Relaxed structures from a DFT study of Ga on In's site at the I1 stacking fault on (0001) in InN (P63mc)

They can include metastable forms and reference structures, such as a clean host or a free molecule. Learned potentials proposed many of the starting structures, and made any amorphous part.

A guest at one site (GaIn107N108), relaxed in r2SCAN:
216
Lattice="10.6427 -6.1446 0 0 12.2892 0 -1.7738 1.0241 25.7689" pbc="T T T"
N 3.547 0.012 2.123
N 1.784 3.065 2.124
N 5.31 3.065 2.123
N 5.321 -3.071 2.152
N 8.87 -3.074 2.153
N 7.095 -0.001 2.154
N 8.867 3.071 2.152
N 0.001 6.143 2.152
N 3.547 6.145 2.154
N 7.093 6.143 2.152
N 1.773 9.218 2.153
N -0.001 12.288 2.154
In 7.095 -4.097 2.844
In 1.779 -1.02 2.835
In 5.315 -1.02 2.835
In 8.869 -1.025 2.845
In 3.547 2.047 2.85
In 0.007 2.05 2.835
In 7.087 2.05 2.834
In 1.775 5.112 2.835
In 5.319 5.112 2.834
In 8.868 5.119 2.845
In 0 8.192 2.844
In 3.547 8.193 2.845
N 7.094 -4.097 5.015
N 1.776 -1.023 5.008
N 5.318 -1.023 5.008
N 8.868 -1.025 5.015
N 0.002 2.049 5.008
N 3.547 2.047 5.017
N 7.092 2.049 5.007
N 1.773 5.116 5.008
N 5.321 5.116 5.007
N 8.869 5.12 5.015
N -0.001 8.192 5.015
N 3.547 8.192 5.015
In 5.321 -3.071 5.706
In 8.87 -3.074 5.706
In 0.001 0 5.703
In 3.547 -0.002 5.711
In 7.093 0 5.703
In 1.773 3.072 5.71
In 5.321 3.072 5.711
In 8.866 3.07 5.706
In 0.001 6.143 5.706
In 3.547 6.142 5.703
In 7.093 6.143 5.705
In 1.773 9.218 5.705
N 5.321 -3.072 7.877
N 8.868 -3.074 7.877
N 3.547 -0.001 7.881
N 7.094 0 7.875
N 1.773 3.071 7.88
N 5.321 3.072 7.881
N 8.867 3.071 7.877
N 0 6.144 7.877
N 3.547 6.144 7.876
N 7.093 6.143 7.877
N 1.773 9.217 7.877
N 0 12.288 7.876
In 5.322 -1.025 8.574
In 8.868 -1.025 8.571
In -0.001 2.047 8.572
In 3.547 2.047 8.574
In 7.095 2.046 8.574
In 1.774 5.121 8.572
In 5.321 5.12 8.574
In 8.868 5.12 8.571
In -0.001 8.193 8.571
In 3.547 8.193 8.571
In 7.094 8.192 8.571
In 1.772 11.264 8.574
N 1.773 -1.025 10.745
N 5.323 -1.025 10.745
N 8.868 -1.024 10.743
N -0.001 2.047 10.743
N 3.548 2.047 10.744
N 7.096 2.047 10.745
N 1.773 5.121 10.743
N 5.321 5.12 10.745
N 8.867 5.12 10.743
N 0 8.194 10.743
N 3.547 8.193 10.743
N 7.094 8.191 10.743
In 8.867 -3.073 11.439
In 3.548 -0.001 11.441
In 7.095 -0.001 11.445
In 1.773 3.072 11.438
In 5.322 3.071 11.441
In 8.869 3.072 11.443
In -0.001 6.145 11.439
In 3.547 6.145 11.44
In 7.095 6.144 11.444
In 1.773 9.216 11.444
In 5.321 9.216 11.442
In -0.002 12.288 11.44
N 5.321 -3.073 13.621
N 8.867 -3.074 13.616
N 3.549 -0.001 13.617
N 7.095 0 13.623
N 1.773 3.072 13.615
N 5.322 3.071 13.617
N 8.869 3.072 13.621
N 0 6.146 13.616
N 3.546 6.146 13.617
N 7.095 6.144 13.623
N 1.773 9.217 13.623
N -0.002 12.289 13.617
In 8.869 -5.12 14.323
In 7.096 -2.05 14.322
In 3.548 -2.047 14.322
In 1.773 1.022 14.313
In 5.32 1.024 14.323
In 8.87 1.024 14.322
In -0.002 4.097 14.312
In 3.548 4.097 14.313
In 7.094 4.095 14.322
In 1.773 7.167 14.323
In 5.319 7.168 14.322
In -0.001 10.242 14.322
N 8.871 -5.119 16.496
N 7.098 -2.051 16.494
N 3.548 -2.045 16.494
N 1.773 1.023 16.48
N 5.318 1.026 16.496
N 8.872 1.023 16.494
N -0.002 4.097 16.48
N 3.548 4.097 16.48
N 7.092 4.094 16.494
N 1.773 7.165 16.496
N 5.317 7.167 16.494
N -0.001 10.245 16.494
In 5.321 -3.072 17.185
In 8.876 -3.069 17.191
In 0.006 0.004 17.191
In 3.541 0.004 17.191
In 7.095 0 17.181
In 1.773 3.072 17.166
In 5.314 3.075 17.191
In 8.869 3.072 17.186
In 0 6.137 17.191
In 3.547 6.137 17.191
In 7.095 6.145 17.181
In 1.774 9.217 17.181
N 1.774 3.072 19.323
N 5.321 -3.072 19.358
N 8.886 -3.066 19.365
N 0.014 0.011 19.365
N 3.534 0.011 19.365
N 7.096 0 19.351
N 5.305 3.079 19.365
N 8.869 3.072 19.358
N 0.003 6.127 19.365
N 3.545 6.127 19.365
N 7.094 6.144 19.351
N 1.774 9.218 19.351
In 8.868 -5.121 20.041
In 3.546 -2.041 20.045
In 7.102 -2.05 20.045
In 5.322 1.024 20.041
In 8.874 1.019 20.045
In 7.088 4.095 20.045
In 1.774 7.17 20.041
In 5.316 7.164 20.045
In 0.002 10.248 20.045
In 1.774 1.058 20.078
In 0.029 4.08 20.078
In 3.519 4.08 20.078
N 7.123 -2.06 22.215
N 3.544 -2.018 22.215
N 5.328 1.021 22.207
N 8.893 1.006 22.215
N 7.068 4.085 22.215
N 1.774 7.176 22.207
N 5.298 7.151 22.215
N 8.863 7.165 22.207
N 0.004 10.271 22.215
N 1.774 1.188 22.264
N 0.142 4.015 22.265
N 3.406 4.015 22.264
In 5.322 -3.072 22.894
In 8.916 -3.078 22.897
In 0.018 0.044 22.897
In 3.53 0.044 22.897
In 7.101 -0.003 22.899
Ga 1.774 3.073 22.909
In 5.275 3.066 22.897
In 8.869 3.073 22.894
In 0.029 6.107 22.897
In 3.519 6.107 22.897
In 7.089 6.141 22.899
In 1.774 9.224 22.899
N 1.774 3.072 24.898
N 5.321 -3.072 25.062
N 8.874 -3.075 25.063
N 0 0.005 25.063
N 3.547 0.005 25.063
N 7.098 -0.002 25.066
N 5.317 3.07 25.063
N 8.869 3.072 25.062
N 0.004 6.141 25.063
N 3.543 6.141 25.063
N 7.093 6.143 25.066
N 1.774 9.219 25.066
In 1.774 1.052 25.715
In 0.024 4.082 25.715
In 3.523 4.082 25.715
In 7.1 -2.052 25.751
In 3.548 -2.043 25.751
In 5.324 1.022 25.754
In 7.09 4.093 25.751
In -1.769 7.166 25.751
In 1.774 7.172 25.755
In 5.316 7.166 25.751
In 8.866 7.167 25.755
In 0 10.246 25.751

A guest at one site (GaIn107N108), relaxed in r2SCAN:
216
Lattice="10.6427 -6.1446 0 0 12.2892 0 -1.7738 1.0241 25.7689" pbc="T T T"
Ga 0 0 0.001
N 0 0 1.99
N 5.319 -3.071 2.158
N 8.869 -3.078 2.155
N 3.542 0.002 2.155
N 7.095 0 2.154
N 1.773 3.067 2.155
N 5.323 3.073 2.158
N 8.873 3.075 2.155
N 0 6.142 2.158
N 3.547 6.144 2.154
N 7.1 6.147 2.155
N 1.769 9.22 2.155
In 7.092 -4.095 2.847
In 1.749 -1.01 2.807
In 5.316 -1.021 2.843
In 8.868 -1.03 2.843
In 0 2.02 2.807
In 3.55 2.05 2.847
In 7.1 2.051 2.843
In 1.774 5.115 2.843
In 5.326 5.123 2.843
In 8.893 5.134 2.807
In 0 8.19 2.847
In 3.542 8.195 2.843
N 7.094 -4.096 5.015
N 1.763 -1.018 4.984
N 5.32 -1.023 5.014
N 8.869 -1.026 5.014
N 0 2.035 4.984
N 3.548 2.048 5.015
N 7.097 2.049 5.014
N 1.774 5.118 5.014
N 5.323 5.121 5.014
N 8.88 5.126 4.985
N 0 8.192 5.015
N 3.546 8.194 5.014
In 5.32 -3.072 5.706
In 8.875 -3.078 5.696
In 0 0 5.711
In 3.54 -0.003 5.696
In 7.095 0 5.705
In 1.768 3.067 5.696
In 5.322 3.072 5.706
In 8.87 3.08 5.696
In 0 6.144 5.706
In 3.547 6.144 5.705
In 7.102 6.142 5.696
In 1.772 9.224 5.696
N 5.321 -3.073 7.876
N 8.872 -3.074 7.869
N 0 -0.001 7.878
N 3.544 -0.002 7.869
N 7.095 0 7.876
N 1.771 3.07 7.869
N 5.321 3.072 7.876
N 8.869 3.075 7.869
N 0 6.145 7.876
N 3.547 6.144 7.876
N 7.098 6.142 7.869
N 1.774 9.22 7.869
In 7.097 -4.098 8.564
In 1.774 -1.025 8.572
In 5.32 -1.023 8.567
In 8.869 -1.026 8.567
In 0 2.048 8.572
In 3.546 2.047 8.564
In 7.097 2.049 8.567
In 1.774 5.118 8.567
In 5.323 5.121 8.567
In 8.868 5.12 8.572
In 0 8.195 8.564
In 3.546 8.193 8.567
N 7.096 -4.097 10.736
N 1.774 -1.025 10.742
N 5.321 -1.024 10.738
N 8.869 -1.025 10.738
N 0 2.048 10.741
N 3.547 2.047 10.736
N 7.096 2.048 10.738
N 1.774 5.119 10.738
N 5.322 5.12 10.738
N 8.869 5.12 10.741
N 0 8.193 10.736
N 3.547 8.192 10.738
In 5.321 -3.073 11.434
In 8.868 -3.072 11.437
In 0 -0.001 11.438
In 3.548 0 11.438
In 7.095 0 11.436
In 1.775 3.072 11.437
In 5.321 3.072 11.435
In 8.869 3.071 11.437
In 0 6.145 11.435
In 3.547 6.144 11.436
In 7.094 6.145 11.437
In 1.774 9.216 11.438
N 5.32 -3.072 13.612
N 8.868 -3.072 13.614
N 0 -0.001 13.615
N 3.548 -0.001 13.615
N 7.095 0.001 13.614
N 1.775 3.072 13.614
N 5.32 3.072 13.613
N 8.869 3.071 13.614
N 0 6.145 13.613
N 3.547 6.144 13.614
N 7.094 6.144 13.614
N 1.774 9.216 13.615
In 8.868 -5.121 14.313
In 3.548 -2.049 14.317
In 7.093 -2.048 14.313
In 1.774 1.024 14.314
In 5.321 1.024 14.316
In 8.869 1.023 14.317
In 0.001 4.097 14.313
In 3.548 4.096 14.317
In 7.095 4.095 14.313
In 1.773 7.168 14.316
In 5.32 7.169 14.313
In -0.001 10.239 14.314
N 8.868 -5.121 16.483
N 3.547 -2.049 16.49
N 7.093 -2.048 16.484
N 1.774 1.025 16.485
N 5.321 1.024 16.488
N 8.868 1.024 16.49
N 0.001 4.096 16.484
N 3.547 4.096 16.49
N 7.095 4.094 16.483
N 1.773 7.168 16.488
N 5.319 7.17 16.483
N -0.001 10.239 16.485
In 5.322 -3.073 17.184
In 8.868 -3.071 17.173
In 0.001 -0.001 17.174
In 3.546 0.001 17.183
In 7.094 -0.002 17.182
In 1.772 3.072 17.184
In 5.323 3.072 17.183
In 8.868 3.073 17.184
In 0 6.143 17.183
In 3.548 6.146 17.182
In 7.093 6.143 17.173
In 1.772 9.217 17.183
N 8.868 -3.071 19.342
N 0.001 -0.001 19.342
N 7.093 6.144 19.341
N 5.324 -3.074 19.357
N 3.544 0.002 19.355
N 7.094 -0.004 19.355
N 1.77 3.071 19.357
N 5.325 3.073 19.355
N 8.868 3.076 19.357
N 0 6.141 19.355
N 3.55 6.147 19.355
N 1.77 9.218 19.355
In 8.868 -5.121 20.027
In 3.547 -2.048 20.042
In 5.321 1.024 20.046
In 8.868 1.024 20.042
In 3.547 4.096 20.042
In 1.773 7.168 20.046
In 7.101 -2.053 20.052
In 1.766 1.021 20.052
In -0.007 4.092 20.052
In 7.095 4.104 20.052
In 5.328 7.165 20.052
In -0.001 10.248 20.052
N 8.868 -5.121 22.184
N 7.108 -2.059 22.227
N 3.546 -2.048 22.213
N 1.757 1.018 22.227
N 5.321 1.024 22.219
N 8.868 1.023 22.213
N -0.014 4.085 22.227
N 3.548 4.097 22.212
N 7.097 4.114 22.227
N 1.773 7.169 22.219
N 5.337 7.162 22.227
N -0.003 10.258 22.227
In 5.32 -3.072 22.902
In 8.868 -3.106 22.939
In -0.029 0.017 22.939
In 3.54 0.002 22.906
In 7.096 -0.007 22.906
In 1.774 3.073 22.902
In 5.326 3.077 22.906
In 8.868 3.071 22.902
In -0.002 6.138 22.906
In 3.554 6.146 22.906
In 7.124 6.161 22.939
In 1.768 9.222 22.906
N 8.869 -3.236 25.126
N 5.315 -3.069 25.068
N 3.519 0.012 25.076
N 7.098 -0.03 25.076
N -0.142 0.082 25.126
N 1.779 3.076 25.068
N 5.345 3.09 25.076
N 8.869 3.065 25.068
N -0.004 6.115 25.076
N 3.575 6.156 25.076
N 7.237 6.226 25.126
N 1.75 9.235 25.076
In 7.113 -2.092 25.758
In 3.541 -2.045 25.76
In 1.726 1.03 25.758
In 5.321 1.024 25.755
In 8.868 1.017 25.76
In -0.019 4.053 25.758
In 3.553 4.1 25.76
In 7.123 4.134 25.758
In 1.773 7.169 25.755
In 5.368 7.175 25.758
In -0.029 10.278 25.758
